Relaxed structures from a DFT study of W at the coincidence interface of Mo(001) with TiN(001)

They can include metastable forms and reference structures, such as a clean host or a free molecule. Learned potentials proposed many of the starting structures, and made any amorphous part.

A periodic cell (127 Mo and 1 W atoms), relaxed in r2SCAN:
128
Lattice="12.6031 0 0 0 12.6031 0 0 0 12.6031" pbc="T T T"
W 0 0 0
Mo 3.149 0 0
Mo 6.301 0.001 0
Mo 9.453 0.001 0
Mo -0.001 3.15 0
Mo 3.151 3.152 0
Mo 6.301 3.151 0
Mo 9.451 3.153 0
Mo 0 6.302 0
Mo 3.15 6.302 0
Mo 6.301 6.302 0
Mo 9.452 6.302 0
Mo 0 9.454 0
Mo 3.152 9.452 -0.001
Mo 6.301 9.453 0
Mo 9.451 9.452 0
Mo 1.576 1.577 1.576
Mo 4.726 1.576 1.575
Mo 7.877 1.576 1.575
Mo 11.027 1.577 1.576
Mo 1.575 4.727 1.575
Mo 4.726 4.727 1.575
Mo 7.877 4.727 1.575
Mo 11.027 4.727 1.575
Mo 1.575 7.877 1.575
Mo 4.726 7.878 1.575
Mo 7.877 7.878 1.575
Mo 11.027 7.878 1.575
Mo 1.576 11.027 1.576
Mo 4.726 11.028 1.575
Mo 7.877 11.028 1.575
Mo 11.027 11.027 1.576
Mo 0 0.001 3.149
Mo 3.152 0.001 3.152
Mo 6.301 0.001 3.15
Mo 9.451 0.001 3.152
Mo 0 3.153 3.152
Mo 3.151 3.152 3.151
Mo 6.301 3.151 3.15
Mo 9.451 3.152 3.151
Mo 0 6.302 3.15
Mo 3.15 6.302 3.15
Mo 6.301 6.302 3.15
Mo 9.452 6.302 3.15
Mo 0 9.452 3.152
Mo 3.151 9.452 3.151
Mo 6.301 9.453 3.15
Mo 9.451 9.452 3.151
Mo 1.575 1.576 4.726
Mo 4.726 1.576 4.726
Mo 7.877 1.576 4.726
Mo 11.027 1.576 4.726
Mo 1.575 4.727 4.726
Mo 4.726 4.727 4.726
Mo 7.876 4.727 4.726
Mo 11.027 4.727 4.726
Mo 1.575 7.878 4.726
Mo 4.726 7.877 4.726
Mo 7.877 7.878 4.726
Mo 11.027 7.877 4.726
Mo 1.575 11.028 4.726
Mo 4.726 11.028 4.726
Mo 7.877 11.028 4.726
Mo 11.027 11.028 4.726
Mo 0 0.001 6.301
Mo 3.15 0.001 6.301
Mo 6.301 0 6.301
Mo 9.452 0.001 6.301
Mo 0 3.151 6.301
Mo 3.15 3.151 6.301
Mo 6.301 3.151 6.301
Mo 9.452 3.151 6.301
Mo 0 6.302 6.301
Mo 3.15 6.302 6.301
Mo 6.301 6.302 6.301
Mo 9.452 6.302 6.301
Mo 0 9.453 6.301
Mo 3.15 9.453 6.301
Mo 6.301 9.453 6.301
Mo 9.452 9.453 6.301
Mo 1.575 1.576 7.876
Mo 4.726 1.576 7.877
Mo 7.877 1.576 7.877
Mo 11.027 1.576 7.877
Mo 1.575 4.727 7.877
Mo 4.726 4.727 7.876
Mo 7.876 4.727 7.876
Mo 11.027 4.727 7.877
Mo 1.575 7.877 7.877
Mo 4.726 7.877 7.876
Mo 7.876 7.877 7.876
Mo 11.027 7.878 7.877
Mo 1.575 11.028 7.877
Mo 4.726 11.028 7.877
Mo 7.877 11.028 7.877
Mo 11.027 11.028 7.877
Mo 0 0.001 9.453
Mo 3.152 0 9.451
Mo 6.301 0.001 9.452
Mo 9.451 0.001 9.451
Mo 0 3.153 9.451
Mo 3.151 3.152 9.451
Mo 6.301 3.151 9.452
Mo 9.451 3.152 9.451
Mo 0 6.302 9.452
Mo 3.15 6.302 9.452
Mo 6.301 6.302 9.452
Mo 9.452 6.302 9.452
Mo 0 9.452 9.451
Mo 3.151 9.452 9.451
Mo 6.301 9.453 9.452
Mo 9.451 9.452 9.451
Mo 1.576 1.577 11.026
Mo 4.726 1.576 11.027
Mo 7.877 1.576 11.027
Mo 11.026 1.577 11.026
Mo 1.575 4.727 11.027
Mo 4.726 4.727 11.027
Mo 7.877 4.727 11.027
Mo 11.027 4.727 11.027
Mo 1.575 7.877 11.027
Mo 4.726 7.877 11.027
Mo 7.877 7.877 11.027
Mo 11.027 7.878 11.027
Mo 1.576 11.027 11.026
Mo 4.726 11.028 11.027
Mo 7.877 11.028 11.027
Mo 11.026 11.027 11.026

A periodic cell (128 Mo and 1 W atoms), relaxed in r2SCAN:
129
Lattice="12.6031 0 0 0 12.6031 0 0 0 12.6031" pbc="T T T"
Mo 0.001 0 0.011
Mo 3.149 0.008 0.01
Mo 6.303 0.005 0.01
Mo 0.009 3.147 0.011
Mo 6.306 3.066 0.003
Mo 9.467 3.135 0.015
Mo 3.159 3.154 0.011
Mo 3.052 6.299 0.021
Mo 9.535 6.298 0.001
Mo 12.598 6.301 0.01
Mo 9.448 9.445 0.008
Mo 3.148 9.458 0.005
Mo 12.597 9.454 0.01
Mo 6.303 9.555 0.017
Mo 9.456 12.594 0.011
W 7.009 5.587 0.372
Mo 7.899 1.529 1.607
Mo 11.058 1.546 1.578
Mo 1.587 1.574 1.583
Mo 4.724 1.566 1.593
Mo 1.577 4.722 1.592
Mo 4.722 4.736 1.589
Mo 11.076 4.705 1.605
Mo 1.554 7.886 1.595
Mo 7.868 7.881 1.584
Mo 11.039 7.88 1.59
Mo 1.58 11.025 1.58
Mo 7.884 11.027 1.591
Mo 11.029 11.017 1.584
Mo 4.719 11.051 1.593
Mo 4.647 7.957 1.79
Mo 8.171 4.438 2.005
Mo 3.152 0.007 3.16
Mo 0.039 3.136 3.172
Mo 6.281 3.089 3.218
Mo 3.158 3.155 3.16
Mo 0.012 6.299 3.166
Mo 3.129 6.293 3.188
Mo 6.307 6.297 3.185
Mo 9.517 6.324 3.218
Mo 9.45 9.445 3.159
Mo 3.127 9.477 3.189
Mo 6.31 9.475 3.184
Mo 12.597 9.451 3.161
Mo 0.01 12.593 3.156
Mo 6.304 12.592 3.167
Mo 9.467 12.565 3.171
Mo 9.594 3.011 3.282
Mo 1.588 1.576 4.735
Mo 4.724 1.576 4.739
Mo 1.582 4.724 4.74
Mo 4.729 4.726 4.743
Mo 1.567 7.88 4.739
Mo 7.878 7.874 4.741
Mo 11.029 7.881 4.738
Mo 1.566 11.039 4.726
Mo 4.726 11.037 4.736
Mo 7.881 11.021 4.739
Mo 11.029 11.018 4.736
Mo 7.883 1.543 4.765
Mo 11.066 1.54 4.763
Mo 7.885 4.717 4.802
Mo 11.058 4.723 4.765
Mo 4.721 7.883 4.769
Mo 3.152 0.018 6.302
Mo 6.302 -0.001 6.311
Mo 12.601 0.002 6.308
Mo 6.302 3.144 6.324
Mo 9.469 3.134 6.331
Mo 0.019 3.152 6.318
Mo 3.157 3.155 6.312
Mo 0.001 6.302 6.312
Mo 3.145 6.3 6.302
Mo 6.304 6.3 6.312
Mo 9.459 6.301 6.322
Mo 9.448 9.447 6.31
Mo 3.135 9.47 6.289
Mo 6.304 9.459 6.299
Mo 12.584 9.452 6.303
Mo 9.451 12.586 6.318
Mo 4.723 7.882 7.824
Mo 1.528 11.074 7.849
Mo 1.574 1.588 7.884
Mo 4.723 1.584 7.884
Mo 7.878 1.566 7.885
Mo 11.036 1.566 7.895
Mo 1.577 4.721 7.886
Mo 4.729 4.728 7.883
Mo 7.883 4.72 7.858
Mo 11.037 4.723 7.883
Mo 1.543 7.88 7.855
Mo 7.875 7.874 7.881
Mo 11.021 7.879 7.883
Mo 7.881 11.027 7.884
Mo 11.014 11.028 7.885
Mo 4.722 11.063 7.855
Mo 2.98 9.623 9.322
Mo 6.295 3.126 9.442
Mo 9.48 3.123 9.43
Mo 3.09 6.27 9.408
Mo 6.304 6.298 9.448
Mo 9.478 6.31 9.439
Mo 6.334 9.514 9.405
Mo 3.138 0.043 9.452
Mo 6.302 0.012 9.456
Mo 12.592 0.012 9.465
Mo 0.008 3.151 9.462
Mo 3.153 3.157 9.463
Mo 12.591 6.302 9.457
Mo 9.448 9.449 9.462
Mo 12.56 9.466 9.451
Mo 9.454 12.596 9.463
Mo 4.396 8.208 10.563
Mo 7.97 4.632 10.841
Mo 1.574 1.586 11.039
Mo 4.72 1.575 11.031
Mo 7.887 1.552 11.029
Mo 11.026 1.576 11.042
Mo 1.562 4.721 11.034
Mo 4.732 4.713 11.038
Mo 11.05 4.715 11.028
Mo 1.524 7.896 11.018
Mo 7.89 7.869 11.035
Mo 11.028 7.881 11.03
Mo 7.881 11.04 11.031
Mo 11.016 11.029 11.04
Mo 1.54 11.062 11.048
Mo 4.707 11.079 11.016
Mo 5.506 7.103 12.196

A periodic cell (73 Mo, 36 N, 36 Ti and 1 W atoms), relaxed in r2SCAN with the first 26 atoms held:
146
Lattice="6.3013 6.3013 0 -6.3013 6.3013 0 -0.3913 -0.3913 23.6406" pbc="T T T"
Ti 0.128 2.231 19.224
N -2.032 6.373 19.151
Ti 2.118 4.221 19.257
N -4.114 4.291 19.339
Ti 0.077 6.375 19.267
Ti -2.03 8.482 19.267
Ti 2.101 8.51 19.252
Ti 0.106 10.506 19.252
Ti -2.035 4.213 19.351
N 0.045 4.298 19.352
N 4.235 4.281 19.358
N 2.178 6.338 19.358
Ti -4.191 6.37 19.351
Ti 4.269 6.372 19.354
N 0.043 8.448 19.354
N -4.107 8.45 19.352
N 0.029 0.049 19.465
N -2.054 2.132 19.465
Mo -3.588 4.816 21.495
Mo -0.289 4.812 21.5
Mo 2.977 5.08 21.509
Mo -3.592 8.115 21.5
Mo -0.277 8.128 21.508
Mo -0.518 1.585 21.584
Mo 3.044 7.966 21.555
Mo -0.438 11.449 21.555
Mo 0.07 2.173 0.989
Mo -3.085 5.32 0.976
Mo 0.057 5.323 0.971
Mo 3.197 5.299 0.978
Mo -3.079 8.461 0.973
Mo 0.051 8.455 0.972
Mo 3.193 8.471 0.994
Mo 0.067 11.599 0.993
Mo -1.517 3.747 2.525
Mo 1.636 3.739 2.516
Mo -4.659 6.887 2.525
Mo -1.515 6.889 2.508
Mo 1.628 6.887 2.526
Mo -1.517 10.032 2.525
Mo 1.634 10.038 2.534
Mo 4.784 6.887 2.572
Mo 0.062 2.166 4.113
Mo -3.09 5.314 4.131
Mo 0.059 5.324 4.125
Mo 3.209 5.312 4.131
Mo -3.082 8.465 4.127
Mo 0.059 8.464 4.136
Mo 3.202 8.466 4.135
Mo 0.061 11.607 4.134
Mo -1.522 3.75 5.666
Mo 1.646 3.751 5.663
Mo -4.657 6.882 5.665
Mo -1.517 6.888 5.693
Mo 1.638 6.888 5.694
Mo 4.776 6.88 5.683
Mo -1.517 10.044 5.696
Mo 1.638 10.043 5.697
Mo 0.065 2.169 7.181
Mo -3.086 5.318 7.285
Mo 3.215 5.316 7.282
Mo 0.063 5.355 7.283
Mo -3.051 8.468 7.282
Mo 0.059 8.465 7.253
Mo 3.174 8.47 7.279
Mo 0.066 11.58 7.281
Mo -1.389 3.618 8.736
Mo 1.514 3.618 8.734
Mo -4.787 7.014 8.735
W 4.905 7.009 8.739
Mo -1.603 6.802 8.875
Mo 1.729 6.794 8.871
Mo -1.61 10.134 8.874
Mo 1.734 10.136 8.871
Mo 0.071 8.476 9.983
Mo 0.05 2.148 10.543
Mo 0.063 5.692 10.639
Mo -2.724 8.466 10.63
Mo 2.868 8.457 10.605
Mo 0.055 11.274 10.603
Mo -2.17 4.393 10.995
Mo 2.278 4.384 11.004
Mo -4.011 6.233 10.996
Mo 4.115 6.216 11.016
Ti 0.057 8.46 12.545
N 0.057 6.35 12.826
N -2.054 8.461 12.822
N 2.17 8.459 12.836
N 0.055 10.573 12.837
N 0.052 2.154 12.89
Ti 0.055 0.112 12.978
Ti -1.991 2.158 12.979
Ti 2.099 2.16 12.987
Ti -4.206 4.197 13.001
Ti 0.057 4.2 12.987
N -2.047 4.262 13.018
N 2.158 4.261 13.031
N -4.143 6.358 13.018
Ti -1.985 6.42 12.995
Ti 2.1 6.422 13.009
N 4.255 6.358 13.038
Ti -1.982 10.503 13.007
Ti -2.041 4.253 15.046
Ti -4.151 6.361 15.046
N -2.046 6.359 15.04
Ti 0.06 6.388 15.044
Ti -2.015 8.464 15.044
N 0.059 8.463 15.031
N -2.055 2.159 15.088
Ti 0.057 2.16 15.124
N -4.141 4.263 15.066
N 0.055 4.273 15.078
Ti 2.152 4.254 15.067
N 4.258 4.264 15.071
N -6.244 6.349 15.089
N 2.161 6.362 15.071
Ti 4.264 6.365 15.068
N -4.131 8.458 15.077
Ti 2.13 8.464 15.073
Ti 0.058 10.534 15.073
Ti 0.041 0.056 17.246
Ti -2.047 2.143 17.246
N 0.056 2.16 17.192
N -2.045 4.249 17.207
Ti -4.126 4.279 17.178
Ti 0.038 4.283 17.196
N 2.159 4.262 17.186
Ti 4.26 4.287 17.198
N -4.155 6.36 17.207
Ti -2.05 6.355 17.184
N 0.065 6.365 17.181
Ti 2.183 6.363 17.197
N 4.262 6.366 17.228
Ti -4.123 8.442 17.195
Ti 0.045 8.449 17.201
N -2.04 8.47 17.18
N 2.158 8.463 17.184
N 0.059 10.562 17.184
Mo -1.912 6.494 22.946
Mo 1.242 3.346 22.989
Mo -1.909 3.369 23.026
Mo -5.037 6.497 23.026
Mo 1.223 6.499 22.988
Mo -1.906 9.629 22.988
Mo 1.233 9.637 22.999
Mo 4.384 6.488 23.175

A periodic cell (73 Mo, 36 N, 36 Ti and 1 W atoms), relaxed in r2SCAN with the first 26 atoms held:
146
Lattice="6.3013 6.3013 0 -6.3013 6.3013 0 -0.3913 -0.3913 23.6406" pbc="T T T"
Ti 0.128 2.231 19.224
N -2.032 6.373 19.151
Ti 2.118 4.221 19.257
N -4.114 4.291 19.339
Ti 0.077 6.375 19.267
Ti -2.03 8.482 19.267
Ti 2.101 8.51 19.252
Ti 0.106 10.506 19.252
Ti -2.035 4.213 19.351
N 0.045 4.298 19.352
N 4.235 4.281 19.358
N 2.178 6.338 19.358
Ti -4.191 6.37 19.351
Ti 4.269 6.372 19.354
N 0.043 8.448 19.354
N -4.107 8.45 19.352
N 0.029 0.049 19.465
N -2.054 2.132 19.465
Mo -3.588 4.816 21.495
Mo -0.289 4.812 21.5
Mo 2.977 5.08 21.509
Mo -3.592 8.115 21.5
Mo -0.277 8.128 21.508
Mo -0.518 1.585 21.584
Mo 3.044 7.966 21.555
Mo -0.438 11.449 21.555
Mo 0.072 2.169 0.989
Mo -3.084 5.316 0.977
Mo 0.059 5.319 0.971
Mo 3.198 5.295 0.978
Mo -3.078 8.457 0.973
Mo 0.052 8.451 0.972
Mo 3.195 8.467 0.994
Mo 0.068 11.595 0.993
Mo -1.515 3.741 2.525
Mo 1.639 3.734 2.517
Mo -4.657 6.881 2.524
Mo -1.513 6.883 2.508
Mo 1.63 6.881 2.525
Mo -1.515 10.026 2.525
Mo 1.636 10.032 2.534
Mo 4.786 6.881 2.573
Mo 0.065 2.158 4.113
Mo -3.087 5.307 4.131
Mo 0.063 5.315 4.125
Mo 3.212 5.305 4.131
Mo -3.079 8.457 4.127
Mo 0.063 8.456 4.136
Mo 3.205 8.458 4.135
Mo 0.064 11.598 4.134
Mo -1.518 3.738 5.668
Mo 1.651 3.74 5.664
Mo -4.655 6.872 5.664
Mo -1.514 6.88 5.693
Mo 1.644 6.878 5.694
Mo 4.779 6.868 5.682
Mo -1.514 10.036 5.696
Mo 1.64 10.033 5.698
Mo 0.068 2.153 7.181
Mo -3.08 5.303 7.285
Mo 0.07 5.345 7.281
Mo 3.218 5.302 7.282
Mo -3.047 8.456 7.281
Mo 0.063 8.454 7.253
Mo 3.178 8.452 7.28
Mo 0.068 11.57 7.283
W -1.39 3.615 8.736
Mo 1.517 3.609 8.736
Mo -4.783 7.006 8.732
Mo 4.914 7.006 8.741
Mo -1.604 6.792 8.876
Mo 1.734 6.786 8.873
Mo -1.602 10.123 8.874
Mo 1.737 10.13 8.87
Mo 0.077 8.459 9.983
Mo 0.053 2.163 10.541
Mo 0.061 5.659 10.613
Mo -2.722 8.463 10.628
Mo 2.872 8.463 10.606
Mo 0.062 11.242 10.629
Mo -2.188 4.403 11.008
Mo 2.294 4.389 10.998
Mo -4.023 6.238 11.002
Mo 4.135 6.226 11.004
Ti 0.058 8.465 12.544
N 0.059 6.352 12.822
N -2.053 8.463 12.822
N 2.171 8.461 12.835
N 0.056 10.574 12.839
N 0.054 2.159 12.89
Ti 0.056 0.117 12.983
Ti -1.989 2.162 12.979
Ti 2.101 2.165 12.986
Ti -4.204 4.199 13.008
Ti 0.059 4.205 12.982
N -2.046 4.265 13.025
N 2.161 4.265 13.027
N -4.143 6.362 13.022
Ti -1.981 6.423 12.995
Ti 2.1 6.423 13.002
N 4.257 6.361 13.031
Ti -1.984 10.506 13.006
Ti -2.04 4.255 15.049
Ti -4.15 6.365 15.048
N -2.045 6.36 15.041
Ti 0.061 6.39 15.047
Ti -2.014 8.466 15.045
N 0.06 8.464 15.031
N -2.054 2.161 15.088
Ti 0.058 2.163 15.124
N -4.14 4.264 15.07
N 0.056 4.275 15.076
Ti 2.153 4.258 15.065
N 4.259 4.266 15.07
N -6.244 6.352 15.09
N 2.162 6.363 15.068
Ti 4.264 6.368 15.065
N -4.13 8.461 15.077
Ti 2.131 8.464 15.073
Ti 0.059 10.536 15.071
Ti 0.041 0.057 17.245
Ti -2.047 2.144 17.246
N 0.056 2.161 17.192
N -2.044 4.25 17.208
Ti -4.126 4.279 17.179
Ti 0.039 4.283 17.197
N 2.159 4.263 17.185
Ti 4.26 4.288 17.198
N -4.155 6.361 17.208
Ti -2.049 6.356 17.184
N 0.065 6.365 17.181
Ti 2.183 6.364 17.196
N 4.262 6.367 17.227
Ti -4.123 8.443 17.196
N -2.04 8.471 17.18
Ti 0.046 8.45 17.201
N 2.159 8.464 17.184
N 0.059 10.563 17.183
Mo -1.911 6.492 22.946
Mo 1.243 3.344 22.989
Mo -1.908 3.367 23.026
Mo -5.036 6.495 23.025
Mo 1.224 6.497 22.988
Mo -1.905 9.627 22.988
Mo 1.234 9.635 22.999
Mo 4.385 6.487 23.176

A periodic cell (73 Mo, 36 N, 36 Ti and 1 W atoms), relaxed in r2SCAN with the first 26 atoms held:
146
Lattice="6.3013 6.3013 0 -6.3013 6.3013 0 -0.3913 -0.3913 23.6406" pbc="T T T"
Ti 0.128 2.231 19.224
N -2.032 6.373 19.151
Ti 2.118 4.221 19.257
N -4.114 4.291 19.339
Ti 0.077 6.375 19.267
Ti -2.03 8.482 19.267
Ti 2.101 8.51 19.252
Ti 0.106 10.506 19.252
Ti -2.035 4.213 19.351
N 0.045 4.298 19.352
N 4.235 4.281 19.358
N 2.178 6.338 19.358
Ti -4.191 6.37 19.351
Ti 4.269 6.372 19.354
N 0.043 8.448 19.354
N -4.107 8.45 19.352
N 0.029 0.049 19.465
N -2.054 2.132 19.465
Mo -3.588 4.816 21.495
Mo -0.289 4.812 21.5
Mo 2.977 5.08 21.509
Mo -3.592 8.115 21.5
Mo -0.277 8.128 21.508
Mo -0.518 1.585 21.584
Mo 3.044 7.966 21.555
Mo -0.438 11.449 21.555
Mo 0.066 2.169 0.989
Mo -3.089 5.316 0.976
Mo 0.053 5.319 0.971
Mo 3.192 5.295 0.978
Mo -3.083 8.457 0.973
Mo 0.047 8.451 0.972
Mo 3.189 8.467 0.994
Mo 0.063 11.594 0.993
Mo -1.522 3.741 2.525
Mo 1.631 3.734 2.517
Mo -4.665 6.881 2.525
Mo -1.521 6.883 2.508
Mo 1.622 6.88 2.526
Mo -1.523 10.026 2.526
Mo 1.628 10.032 2.534
Mo 4.778 6.881 2.572
Mo 0.054 2.158 4.114
Mo -3.097 5.307 4.131
Mo 0.052 5.316 4.125
Mo 3.202 5.305 4.131
Mo -3.089 8.457 4.127
Mo 0.052 8.456 4.136
Mo 3.195 8.458 4.135
Mo 0.053 11.598 4.134
Mo -1.532 3.738 5.666
Mo 1.637 3.74 5.665
Mo -4.667 6.87 5.665
Mo -1.526 6.879 5.692
Mo 1.631 6.88 5.695
Mo 4.767 6.87 5.682
Mo -1.524 10.035 5.696
Mo 1.629 10.033 5.699
Mo 0.051 2.153 7.181
Mo -3.097 5.305 7.285
Mo 0.049 5.345 7.281
Mo 3.2 5.3 7.282
Mo -3.059 8.453 7.28
Mo 0.05 8.454 7.253
Mo 3.166 8.455 7.282
Mo 0.053 11.57 7.283
Mo -1.396 3.61 8.736
W 1.512 3.614 8.735
Mo -4.794 7.006 8.735
Mo 4.903 7.006 8.738
Mo -1.614 6.791 8.877
Mo 1.724 6.787 8.872
Mo -1.616 10.127 8.874
Mo 1.723 10.125 8.869
Mo 0.056 8.459 9.983
Mo 0.064 2.162 10.543
Mo 0.065 5.66 10.614
Mo -2.754 8.467 10.606
Mo 2.836 8.459 10.632
Mo 0.057 11.241 10.631
Mo -2.178 4.383 10.996
Mo 2.302 4.408 11.01
Mo -4.019 6.224 10.996
Mo 4.139 6.24 11.01
Ti 0.063 8.465 12.546
N 0.06 6.351 12.822
N -2.053 8.463 12.819
N 2.171 8.461 12.839
N 0.058 10.574 12.84
N 0.058 2.159 12.891
Ti 0.06 0.117 12.984
Ti -1.985 2.162 12.985
Ti 2.104 2.164 12.982
Ti -4.201 4.202 13.007
Ti 0.062 4.205 12.982
N -2.043 4.265 13.018
N 2.163 4.265 13.034
N -4.139 6.361 13.018
Ti -1.98 6.424 12.989
Ti 2.102 6.422 13.01
N 4.261 6.363 13.035
Ti -1.981 10.504 13.007
Ti -2.038 4.257 15.046
Ti -4.147 6.364 15.046
N -2.044 6.361 15.037
Ti 0.061 6.39 15.047
Ti -2.013 8.465 15.047
N 0.061 8.464 15.031
N -2.053 2.162 15.09
Ti 0.06 2.163 15.125
N -4.139 4.265 15.069
N 0.058 4.275 15.076
Ti 2.155 4.257 15.067
N 4.26 4.266 15.071
N -6.242 6.352 15.091
N 2.163 6.363 15.072
Ti 4.266 6.368 15.068
N -4.129 8.461 15.076
Ti 2.132 8.465 15.071
Ti 0.059 10.536 15.07
Ti 0.042 0.057 17.245
Ti -2.046 2.144 17.245
N 0.057 2.161 17.192
Ti -4.125 4.28 17.179
N -2.044 4.25 17.207
Ti 0.039 4.283 17.197
N 2.159 4.263 17.186
Ti 4.261 4.288 17.198
N -4.154 6.361 17.207
Ti -2.049 6.356 17.184
N 0.066 6.365 17.181
Ti 2.184 6.364 17.197
N 4.263 6.367 17.227
Ti -4.122 8.443 17.196
N -2.039 8.471 17.18
Ti 0.046 8.45 17.201
N 2.16 8.464 17.183
N 0.06 10.563 17.183
Mo -1.914 6.492 22.946
Mo 1.24 3.343 22.989
Mo -1.91 3.367 23.026
Mo -5.039 6.495 23.026
Mo 1.221 6.496 22.988
Mo -1.908 9.627 22.988
Mo 1.231 9.635 22.999
Mo 4.382 6.486 23.175

A periodic cell (73 Mo, 36 N, 36 Ti and 1 W atoms), relaxed in r2SCAN with the first 26 atoms held:
146
Lattice="6.3013 6.3013 0 -6.3013 6.3013 0 -0.3913 -0.3913 23.6406" pbc="T T T"
Ti 0.128 2.231 19.224
N -2.032 6.373 19.151
Ti 2.118 4.221 19.257
N -4.114 4.291 19.339
Ti 0.077 6.375 19.267
Ti -2.03 8.482 19.267
Ti 2.101 8.51 19.252
Ti 0.106 10.506 19.252
Ti -2.035 4.213 19.351
N 0.045 4.298 19.352
N 4.235 4.281 19.358
N 2.178 6.338 19.358
Ti -4.191 6.37 19.351
Ti 4.269 6.372 19.354
N 0.043 8.448 19.354
N -4.107 8.45 19.352
N 0.029 0.049 19.465
N -2.054 2.132 19.465
Mo -3.588 4.816 21.495
Mo -0.289 4.812 21.5
Mo 2.977 5.08 21.509
Mo -3.592 8.115 21.5
Mo -0.277 8.128 21.508
Mo -0.518 1.585 21.584
Mo 3.044 7.966 21.555
Mo -0.438 11.449 21.555
Mo 0.068 2.172 0.988
Mo -3.088 5.319 0.975
Mo 0.055 5.322 0.969
Mo 3.194 5.298 0.977
Mo -3.082 8.46 0.972
Mo 0.048 8.454 0.971
Mo 3.191 8.47 0.993
Mo 0.064 11.597 0.992
Mo -1.521 3.745 2.522
Mo 1.633 3.738 2.515
Mo -4.663 6.885 2.523
Mo -1.518 6.887 2.505
Mo 1.624 6.885 2.522
Mo -1.521 10.03 2.522
Mo 1.63 10.036 2.531
Mo 4.78 6.885 2.57
Mo 0.057 2.163 4.113
Mo -3.095 5.312 4.128
Mo 0.055 5.321 4.123
Mo 3.205 5.31 4.128
Mo -3.087 8.462 4.125
Mo 0.055 8.462 4.133
Mo 3.198 8.463 4.133
Mo 0.056 11.604 4.133
Mo -1.527 3.744 5.664
Mo 1.64 3.746 5.662
Mo -4.665 6.879 5.663
Mo -1.523 6.884 5.687
Mo 1.636 6.884 5.689
Mo 4.771 6.877 5.68
Mo -1.523 10.042 5.69
Mo 1.633 10.04 5.693
Mo 0.057 2.163 7.183
Mo 0.054 8.461 7.246
Mo -3.092 5.313 7.279
Mo 0.057 5.348 7.279
Mo 3.207 5.309 7.276
Mo -3.059 8.463 7.278
Mo 3.172 8.462 7.277
Mo 0.058 11.58 7.279
Mo -1.394 3.616 8.735
Mo 1.509 3.615 8.737
Mo -4.791 7.012 8.735
Mo 4.906 7.011 8.739
Mo -1.613 6.794 8.865
Mo 1.728 6.79 8.861
Mo -1.615 10.133 8.863
Mo 1.731 10.135 8.86
W 0.064 8.467 9.982
Mo 0.055 2.156 10.547
Mo 0.061 5.698 10.638
Mo -2.719 8.467 10.629
Mo 2.834 8.462 10.629
Mo 0.057 11.238 10.629
Mo -2.172 4.388 10.995
Mo 2.287 4.394 10.997
Mo -4.016 6.23 10.995
Mo 4.131 6.234 11.003
Ti 0.061 8.464 12.555
N 0.059 6.352 12.833
N -2.054 8.463 12.83
N 2.171 8.461 12.846
N 0.056 10.575 12.847
N 0.055 2.158 12.891
Ti 0.057 0.116 12.98
Ti -1.988 2.161 12.982
Ti 2.101 2.164 12.984
Ti -4.201 4.203 13.009
Ti 0.06 4.203 12.985
N -2.045 4.264 13.019
N 2.161 4.265 13.027
N -4.141 6.36 13.018
Ti -1.985 6.42 12.997
Ti 2.104 6.42 13.01
N 4.258 6.361 13.032
Ti -1.985 10.508 13.009
Ti -2.039 4.255 15.049
Ti -4.149 6.364 15.048
N -2.045 6.36 15.041
Ti 0.06 6.389 15.046
Ti -2.015 8.466 15.046
N 0.06 8.464 15.037
N -2.054 2.161 15.09
Ti 0.058 2.162 15.123
N -4.14 4.265 15.069
N 0.057 4.274 15.078
Ti 2.153 4.256 15.067
N 4.259 4.266 15.071
N -6.243 6.351 15.091
N 2.163 6.363 15.071
Ti 4.265 6.367 15.068
N -4.13 8.461 15.077
Ti 2.132 8.465 15.073
Ti 0.058 10.536 15.072
Ti 0.041 0.057 17.246
Ti -2.047 2.144 17.246
N 0.056 2.161 17.192
Ti -4.126 4.279 17.179
N -2.044 4.25 17.208
Ti 0.038 4.283 17.197
N 2.159 4.262 17.186
Ti 4.26 4.288 17.197
N -4.155 6.361 17.208
Ti -2.049 6.356 17.184
N 0.065 6.365 17.182
Ti 2.183 6.364 17.196
N 4.262 6.367 17.227
Ti -4.123 8.443 17.197
N -2.04 8.471 17.181
Ti 0.046 8.45 17.202
N 2.159 8.464 17.185
N 0.059 10.563 17.184
Mo -1.913 6.493 22.945
Mo 1.241 3.345 22.988
Mo -1.91 3.368 23.025
Mo -5.039 6.497 23.025
Mo 1.222 6.498 22.986
Mo -1.907 9.629 22.987
Mo 1.232 9.637 22.998
Mo 4.383 6.488 23.174
